Relaxed point defects in Ca2W3O8 (Cm)

Each is one defect in a periodic cell, named by the atoms that it adds and removes. Nearby atoms may have rearranged, and its site needn't be the most stable one. Unless it was free, the lattice is the bulk crystal's, which may come from another functional.

One O vacancy (Ca12O47W18), relaxed in r2SCAN+U:
77
Lattice="2.7429 0 -9.7512 5.764 8.7505 0.0075 0 -17.5011 0" pbc="T T T"
Ca 2.755 -11.681 -9.745
Ca 2.755 -5.822 -9.745
Ca 2.752 -0.001 -9.738
O 6.558 -4.256 -9.563
O 6.56 -1.563 -9.565
O 6.559 1.562 -9.565
O 6.557 4.255 -9.563
O 6.537 -10.096 -9.528
O 6.537 -7.407 -9.528
W 5.096 -2.91 -9.251
W 5.096 2.909 -9.251
W 5.076 -8.751 -9.225
O 3.759 -13.293 -8.451
O 3.76 -4.209 -8.451
O 3.72 -10.061 -8.437
O 3.72 -7.442 -8.438
O 3.764 -1.604 -8.442
O 3.763 1.603 -8.441
Ca 7.414 -5.827 -8.135
Ca 7.418 -0.001 -8.129
Ca 7.414 5.826 -8.135
O 5.675 -8.751 -7.116
O 5.727 -2.91 -7.147
O 5.727 2.909 -7.147
O 5.548 -11.697 -6.909
O 5.547 -5.805 -6.91
O 5.579 -0.001 -6.879
W 4.332 -13.248 -6.476
W 4.274 -10.114 -6.48
W 4.274 -7.389 -6.479
W 4.332 -4.255 -6.476
W 4.331 -1.569 -6.465
W 4.331 1.568 -6.465
O 3.094 -11.691 -6.291
O 3.094 -5.811 -6.291
O 3.133 -0.001 -6.225
O 2.683 -14.598 -6.143
O 2.682 -2.904 -6.143
Ca 1.409 -11.661 -4.859
Ca 7.132 -8.752 -4.879
Ca 1.409 -5.841 -4.859
O 5.131 -10.078 -4.693
O 5.132 -7.426 -4.693
O 5.187 -4.261 -4.681
O 5.193 -1.577 -4.674
O 5.193 1.576 -4.674
O 5.187 4.259 -4.681
W 3.653 -8.751 -4.392
W 3.724 -2.913 -4.373
W 3.724 2.912 -4.373
O 2.381 -13.285 -3.573
O 2.381 -4.217 -3.573
O 2.367 -1.615 -3.577
O 2.368 1.613 -3.577
O 2.349 -10.044 -3.548
O 2.349 -7.459 -3.547
Ca 6.021 -5.85 -3.266
Ca 6.021 5.848 -3.266
Ca 6.016 -0.001 -3.238
O 4.343 -2.916 -2.271
O 4.343 2.915 -2.271
O 4.347 -8.751 -2.21
O 4.147 -11.659 -2.034
O 4.147 -5.844 -2.034
O 4.142 -0.001 -2.045
W 2.941 -13.238 -1.598
W 2.939 -10.087 -1.576
W 2.939 -7.416 -1.576
W 2.941 -4.265 -1.598
W 2.939 -1.571 -1.603
W 2.939 1.57 -1.602
O 1.741 -0.001 -1.356
O 1.296 -14.586 -1.265
O 1.745 -11.671 -1.349
O 1.745 -5.832 -1.348
O 1.296 -2.917 -1.265
O 1.289 -8.751 -1.241
